Relaxed structures: Pnma LaGaO3(100) on I4/mmm BaO2(001)

2 cells of LaGaO3(100) on 6 of BaO2(001), with [010] along [100]; the film is strained by +3.2% and −2.5% in the plane and −0.1% along its normal. The learned potential PET-MAD placed the film on the substrate, for up to three pairs of terminations. DFT then relaxed up to 6 Å on each side of the interface, with the rest of the substrate held and the rest of the film rigid, and the same atoms of each slab alone.

The strained slab of Pnma LaGaO3(100) alone (28 Ga, 28 La and 84 O atoms), relaxed in r2SCAN+rVV10:
140
Lattice="7.5807 0 0 0 11.3711 0 0 0 32" pbc="T T F"
O 0.087 3.028 6.791
O 3.711 3.031 6.792
O 0.087 8.713 6.791
O 3.711 8.716 6.792
O 1.901 0.796 7.558
O 1.901 6.481 7.559
La 5.69 3.92 7.675
La 5.69 9.606 7.674
Ga 0.082 1.408 7.784
Ga 3.716 1.41 7.783
O 5.688 1.389 7.785
La 1.899 4.067 7.839
Ga 0.082 7.094 7.784
Ga 3.716 7.096 7.784
O 5.688 7.075 7.785
La 1.899 9.753 7.84
O 3.993 5.357 8.899
O 7.388 5.358 8.895
O 3.993 11.042 8.899
O 7.388 11.044 8.895
O 0.282 2.434 9.387
O 3.514 2.433 9.387
O 0.283 8.12 9.387
O 3.514 8.119 9.388
La 5.689 1.126 10.339
La 5.689 6.813 10.34
O 5.689 3.658 10.433
O 5.69 9.344 10.433
Ga 0.014 4.033 10.503
Ga 3.785 4.034 10.499
O 1.9 4.435 10.501
Ga 0.014 9.718 10.503
Ga 3.785 9.72 10.499
O 1.9 10.121 10.5
La 1.898 1.17 10.658
La 1.898 6.855 10.657
O 4.084 5.569 11.734
O 7.291 5.569 11.73
O 4.084 11.255 11.734
O 7.291 11.255 11.729
O 0.265 2.757 12.034
O 3.54 2.754 12.035
O 0.265 8.443 12.034
O 3.541 8.44 12.035
O 1.892 0.779 13.196
Ga 0.006 1.188 13.249
Ga 3.795 1.19 13.249
La 5.686 4.045 13.153
O 1.892 6.465 13.196
Ga 0.006 6.874 13.249
Ga 3.795 6.875 13.249
La 5.686 9.73 13.153
O 5.699 1.595 13.297
La 1.905 4.019 13.344
O 5.699 7.28 13.297
La 1.905 9.705 13.344
O 4.073 5.336 14.495
O 7.304 5.324 14.496
O 4.073 11.022 14.495
O 7.304 11.01 14.496
O 0.282 2.494 14.743
O 3.511 2.482 14.742
O 0.282 8.18 14.743
O 3.511 8.167 14.742
La 5.696 1.175 15.898
O 1.908 4.437 15.941
La 5.696 6.86 15.898
O 1.908 10.123 15.941
O 5.682 3.622 16.038
Ga 0.004 4.032 15.992
Ga 3.796 4.032 15.991
O 5.682 9.308 16.038
Ga 0.004 9.717 15.992
Ga 3.796 9.717 15.991
La 1.896 1.205 16.089
La 1.896 6.89 16.089
O 4.082 5.579 17.243
O 7.309 5.567 17.241
O 4.082 11.264 17.243
O 7.309 11.252 17.241
O 0.29 2.737 17.485
O 3.519 2.725 17.486
O 0.29 8.422 17.485
O 3.519 8.411 17.486
La 5.686 4.045 18.64
La 5.686 9.73 18.64
O 1.892 0.779 18.683
Ga 0.006 1.188 18.737
Ga 3.795 1.19 18.736
O 1.892 6.465 18.683
Ga 0.006 6.874 18.737
Ga 3.795 6.875 18.736
O 5.699 1.595 18.785
La 1.905 4.019 18.832
O 5.699 7.28 18.785
La 1.905 9.705 18.832
O 4.073 5.336 19.983
O 7.304 5.324 19.984
O 4.073 11.022 19.983
O 7.304 11.01 19.984
O 0.304 2.507 20.233
O 3.502 2.511 20.228
O 0.304 8.192 20.233
O 3.502 8.197 20.228
La 5.692 1.203 21.337
La 5.692 6.888 21.337
O 5.69 3.627 21.478
Ga 3.808 4.029 21.495
Ga 7.574 4.027 21.492
O 1.901 4.415 21.541
O 5.69 9.312 21.478
Ga 3.808 9.714 21.495
Ga 7.574 9.713 21.492
O 1.901 10.101 21.541
La 1.9 1.263 21.649
La 1.9 6.949 21.649
O 4.082 5.626 22.618
O 7.305 5.625 22.618
O 4.082 11.312 22.618
O 7.305 11.311 22.618
O 0.208 2.706 23.067
O 3.593 2.707 23.067
O 0.208 8.392 23.067
O 3.593 8.393 23.067
O 1.9 0.983 24.203
Ga 3.878 0.964 24.216
Ga 7.504 0.964 24.217
La 5.69 4.006 24.151
Ga 3.878 6.65 24.216
Ga 7.504 6.649 24.217
O 1.9 6.669 24.203
La 5.69 9.692 24.151
La 1.9 4.17 24.291
La 1.9 9.855 24.291
O 5.69 1.593 24.457
O 5.69 7.279 24.457
O 3.876 5.024 25.214
O 7.504 5.024 25.217
O 3.876 10.709 25.214
O 7.504 10.709 25.217

The interface (36 Ba, 28 Ga, 28 La and 156 O atoms), relaxed in r2SCAN+rVV10:
248
Lattice="7.5807 0 0 0 11.3711 0 0 0 53.76" pbc="T T F"
O 3.787 3.781 7.424
O 7.577 3.781 7.424
O 3.787 7.572 7.424
O 7.577 7.572 7.424
O 3.787 11.362 7.424
O 7.577 11.362 7.424
Ba 1.89 1.882 8.183
Ba 5.68 1.882 8.183
Ba 1.89 5.672 8.183
Ba 5.68 5.672 8.183
Ba 1.89 9.462 8.183
Ba 5.68 9.462 8.183
O 3.784 3.783 8.918
O 7.574 3.783 8.918
O 3.784 7.573 8.918
O 7.574 7.573 8.918
O 3.784 11.364 8.918
O 7.574 11.364 8.918
O 1.892 1.897 10.821
O 5.683 1.897 10.821
O 1.892 5.687 10.821
O 5.683 5.687 10.821
O 1.892 9.477 10.821
O 5.683 9.477 10.821
Ba 3.787 3.784 11.563
Ba 7.577 3.784 11.563
Ba 3.787 7.574 11.563
Ba 7.577 7.574 11.563
Ba 3.787 11.365 11.563
Ba 7.577 11.365 11.563
O 1.895 1.895 12.3
O 5.686 1.895 12.3
O 1.895 5.686 12.3
O 5.686 5.686 12.3
O 1.895 9.476 12.3
O 5.686 9.476 12.3
O 0 0 14.217
O 3.79 0 14.217
O 0 3.79 14.217
O 3.79 3.79 14.217
O 0 7.581 14.217
O 3.79 7.581 14.217
Ba 1.895 1.895 14.962
Ba 5.686 1.895 14.962
Ba 1.895 5.686 14.962
Ba 5.686 5.686 14.962
Ba 1.895 9.476 14.962
Ba 5.686 9.476 14.962
O 0 0 15.707
O 3.79 0 15.707
O 0 3.79 15.707
O 3.79 3.79 15.707
O 0 7.581 15.707
O 3.79 7.581 15.707
O 1.895 1.895 17.623
O 5.686 1.895 17.623
O 1.895 5.686 17.623
O 5.686 5.686 17.623
O 1.895 9.476 17.623
O 5.686 9.476 17.623
Ba 0 0 18.368
Ba 3.79 0 18.368
Ba 0 3.79 18.368
Ba 3.79 3.79 18.368
Ba 0 7.581 18.368
Ba 3.79 7.581 18.368
O 1.895 1.895 19.113
O 5.686 1.895 19.113
O 1.895 5.686 19.113
O 5.686 5.686 19.113
O 1.895 9.476 19.113
O 5.686 9.476 19.113
O 0 0 21.029
O 3.79 0 21.029
O 0 3.79 21.029
O 3.79 3.79 21.029
O 0 7.581 21.029
O 3.79 7.581 21.029
Ba 1.912 1.898 21.779
Ba 5.669 1.898 21.776
Ba 1.879 5.678 21.777
Ba 5.703 5.678 21.778
Ba 1.892 9.475 21.772
Ba 5.686 9.474 21.772
O 0.001 3.768 22.507
O 3.791 3.812 22.506
O 0.001 7.611 22.51
O 3.788 7.593 22.509
O 3.789 11.339 22.511
O 0 11.361 22.51
O 1.935 1.894 24.428
O 5.644 1.901 24.415
O 1.852 5.676 24.42
O 5.722 5.689 24.423
O 1.896 9.478 24.54
O 5.689 9.475 24.535
Ba 7.571 0.073 25.106
Ba 3.782 7.51 25.09
Ba 0.008 3.733 25.163
Ba 3.801 3.838 25.153
Ba 7.578 7.575 25.233
Ba 3.791 11.366 25.232
O 1.94 1.889 25.917
O 5.656 1.896 25.903
O 1.869 5.684 25.909
O 5.724 5.694 25.912
O 1.865 9.47 26.023
O 5.688 9.472 26.018
O 0.026 2.814 27.845
O 3.824 4.62 27.799
O 7.552 8.258 27.819
O 3.77 10.621 27.794
La 1.998 9.366 28.627
La 5.773 9.536 28.648
O 5.824 0.69 28.724
O 2.085 6.891 28.717
La 2.01 3.666 28.835
Ga 3.852 6.271 28.789
Ga 3.878 0.764 28.882
Ga 0.058 1.175 28.874
O 1.98 1.205 28.892
La 5.807 3.809 28.851
O 5.735 6.321 28.868
Ga 0.064 6.758 28.898
O 0.255 10.655 29.79
O 0.305 5.062 29.855
O 4.083 8.266 29.923
O 4.086 2.464 29.965
O 3.625 5.355 30.411
O 3.744 11.115 30.445
O 7.423 2.139 30.497
O 7.498 7.774 30.497
La 1.973 0.924 31.538
O 1.956 3.399 31.525
O 5.763 4.168 31.5
La 1.969 6.675 31.545
O 1.96 9.148 31.526
Ga 0.061 9.454 31.496
Ga 3.874 9.481 31.489
La 5.712 0.869 31.625
Ga 0.051 3.764 31.577
Ga 3.864 3.799 31.56
La 5.702 6.632 31.579
O 5.779 9.805 31.562
O 0.325 5.348 32.742
O 0.305 11.052 32.73
O 4.096 2.333 32.886
O 4.066 7.999 32.866
O 3.547 5.155 32.956
O 3.558 10.844 32.959
O 7.384 2.541 33.121
O 7.4 8.209 33.107
O 5.718 0.51 34.237
La 1.931 3.776 34.194
O 5.718 6.196 34.237
La 1.931 9.461 34.194
Ga 0.04 0.92 34.29
Ga 3.831 0.919 34.29
O 1.944 1.325 34.338
Ga 0.04 6.606 34.29
Ga 3.831 6.604 34.29
O 1.944 7.011 34.338
La 5.73 3.75 34.385
La 5.73 9.435 34.385
O 0.318 5.067 35.536
O 3.549 5.055 35.537
O 3.549 10.74 35.537
O 0.318 10.752 35.536
O 4.108 2.224 35.784
O 7.337 2.212 35.783
O 4.108 7.91 35.784
O 7.337 7.898 35.783
La 1.94 0.905 36.938
La 1.94 6.591 36.938
Ga 0.041 3.763 37.032
Ga 3.83 3.762 37.033
O 5.734 4.168 36.982
Ga 0.041 9.448 37.032
Ga 3.83 9.448 37.033
O 5.734 9.854 36.982
La 5.722 0.935 37.13
O 1.927 3.353 37.079
La 5.722 6.621 37.13
O 1.927 9.038 37.079
O 0.327 5.309 38.284
O 3.554 5.297 38.282
O 0.327 10.995 38.284
O 3.554 10.983 38.282
O 4.115 2.467 38.526
O 7.345 2.455 38.527
O 7.345 8.141 38.527
O 4.115 8.153 38.526
O 5.718 0.51 39.724
La 1.931 3.776 39.681
O 5.718 6.196 39.724
La 1.931 9.461 39.681
Ga 0.04 0.92 39.777
Ga 3.831 0.919 39.778
O 1.944 1.325 39.825
Ga 0.04 6.606 39.777
Ga 3.831 6.604 39.778
O 1.944 7.011 39.825
La 5.73 3.75 39.873
La 5.73 9.435 39.873
O 0.318 5.067 41.024
O 3.549 5.055 41.025
O 3.549 10.74 41.025
O 0.318 10.752 41.024
O 4.118 2.275 41.167
O 4.118 7.96 41.167
O 7.317 2.213 41.306
O 7.317 7.898 41.306
La 2.019 0.896 42.498
Ga 3.791 3.731 42.509
Ga 0.036 3.793 42.48
O 5.73 4.11 42.525
La 2.019 6.581 42.498
Ga 3.791 9.416 42.509
Ga 0.036 9.479 42.48
O 5.73 9.796 42.525
La 5.711 0.932 42.597
O 1.866 3.33 42.564
La 5.711 6.618 42.597
O 1.866 9.016 42.564
O 0.215 5.399 43.647
O 0.215 11.085 43.647
O 4.029 2.211 43.709
O 4.029 7.896 43.709
O 3.565 5.058 43.889
O 3.565 10.744 43.889
O 7.37 2.451 44.32
O 7.37 8.136 44.32
La 1.859 3.819 45.21
La 5.647 3.973 45.247
La 1.859 9.504 45.21
La 5.647 9.658 45.247
Ga 0.054 0.764 45.268
O 1.97 1.164 45.343
Ga 0.054 6.45 45.268
O 1.97 6.849 45.343
O 5.548 0.679 45.403
Ga 3.828 1.406 45.401
O 5.548 6.365 45.403
Ga 3.828 7.091 45.401
O 3.842 3.039 46.327
O 0.084 4.865 46.268
O 3.842 8.725 46.327
O 0.084 10.551 46.268

The strained slab of Pnma LaGaO3(100) alone (28 Ga, 28 La and 84 O atoms), relaxed in r2SCAN+rVV10:
140
Lattice="7.5807 0 0 0 11.3711 0 0 0 32" pbc="T T F"
O 3.818 4.563 6.73
O 3.818 10.249 6.731
O 0.006 2.668 6.786
O 0.006 8.353 6.786
Ga 3.847 0.504 7.681
O 5.723 0.675 7.712
O 2.081 1.152 7.676
Ga 3.847 6.189 7.68
O 5.723 6.361 7.712
O 2.081 6.838 7.675
Ga 0.049 1.084 7.79
La 2.019 3.591 7.774
La 5.804 3.731 7.796
Ga 0.049 6.77 7.79
La 2.019 9.277 7.774
La 5.804 9.416 7.796
O 0.276 5.05 8.741
O 0.276 10.735 8.742
O 4.083 2.485 9.042
O 4.082 8.171 9.043
O 3.663 5.345 9.349
O 3.664 11.031 9.35
O 7.466 2.109 9.421
O 7.466 7.795 9.421
La 1.975 0.932 10.468
La 5.68 0.917 10.532
O 1.938 3.426 10.487
Ga 0.053 3.75 10.534
Ga 3.872 3.784 10.501
O 5.788 4.161 10.471
La 1.975 6.617 10.468
La 5.679 6.603 10.532
O 1.938 9.112 10.488
Ga 0.053 9.436 10.534
Ga 3.872 9.469 10.502
O 5.788 9.847 10.471
O 0.33 5.352 11.697
O 0.33 11.038 11.697
O 4.09 2.355 11.882
O 3.554 5.178 11.892
O 4.09 8.041 11.882
O 3.553 10.864 11.892
O 7.378 2.523 12.068
O 7.378 8.208 12.068
O 5.719 0.511 13.198
La 1.933 3.776 13.155
O 5.719 6.196 13.198
La 1.933 9.462 13.155
Ga 0.041 0.921 13.252
Ga 3.833 0.92 13.252
O 1.945 1.326 13.3
La 5.732 3.75 13.347
Ga 0.041 6.607 13.252
Ga 3.833 6.605 13.252
O 1.945 7.011 13.3
La 5.732 9.436 13.347
O 0.32 5.068 14.498
O 3.55 5.056 14.499
O 3.55 10.741 14.499
O 0.32 10.753 14.498
O 4.109 2.225 14.746
O 7.338 2.213 14.745
O 4.109 7.911 14.746
O 7.338 7.898 14.745
La 1.942 0.906 15.9
O 5.735 4.169 15.944
La 1.942 6.591 15.9
O 5.735 9.854 15.944
O 1.928 3.354 16.041
Ga 0.042 3.763 15.994
Ga 3.831 3.763 15.995
O 1.928 9.039 16.041
Ga 0.042 9.449 15.994
Ga 3.831 9.449 15.995
La 5.723 0.936 16.092
La 5.723 6.622 16.092
O 0.328 5.31 17.245
O 3.555 5.298 17.244
O 0.328 10.996 17.245
O 3.555 10.984 17.244
O 4.117 2.468 17.488
O 7.346 2.456 17.489
O 7.346 8.142 17.489
O 4.117 8.154 17.488
La 1.933 3.776 18.643
La 1.933 9.462 18.643
O 5.719 0.511 18.686
Ga 0.041 0.921 18.739
Ga 3.833 0.92 18.739
O 5.719 6.196 18.686
Ga 0.041 6.607 18.739
Ga 3.833 6.605 18.739
O 1.945 1.326 18.787
La 5.732 3.75 18.834
O 1.945 7.011 18.787
La 5.732 9.436 18.834
O 0.32 5.068 19.986
O 3.55 5.056 19.986
O 3.55 10.741 19.986
O 0.32 10.753 19.986
O 4.119 2.276 20.129
O 4.119 7.961 20.129
O 7.318 2.214 20.267
O 7.318 7.899 20.267
Ga 0.038 3.794 21.442
Ga 0.038 9.479 21.442
La 2.02 0.896 21.46
O 1.868 3.331 21.526
Ga 3.793 3.731 21.471
O 5.732 4.111 21.487
La 2.02 6.582 21.46
O 1.868 9.016 21.526
Ga 3.793 9.417 21.471
O 5.732 9.797 21.487
La 5.713 0.933 21.559
La 5.713 6.618 21.559
O 0.217 5.4 22.609
O 0.217 11.086 22.609
O 4.03 2.212 22.671
O 4.03 7.897 22.671
O 3.567 5.059 22.851
O 3.567 10.745 22.851
O 7.371 2.451 23.282
O 7.371 8.137 23.282
Ga 0.056 0.765 24.23
La 1.86 3.82 24.172
La 5.648 3.974 24.209
Ga 0.056 6.45 24.23
La 1.86 9.505 24.172
La 5.648 9.659 24.209
O 1.972 1.164 24.305
O 1.972 6.85 24.305
O 5.549 0.68 24.365
Ga 3.829 1.406 24.363
O 5.549 6.365 24.365
Ga 3.829 7.092 24.363
O 0.085 4.866 25.229
O 0.085 10.551 25.229
O 3.843 3.04 25.289
O 3.843 8.726 25.289
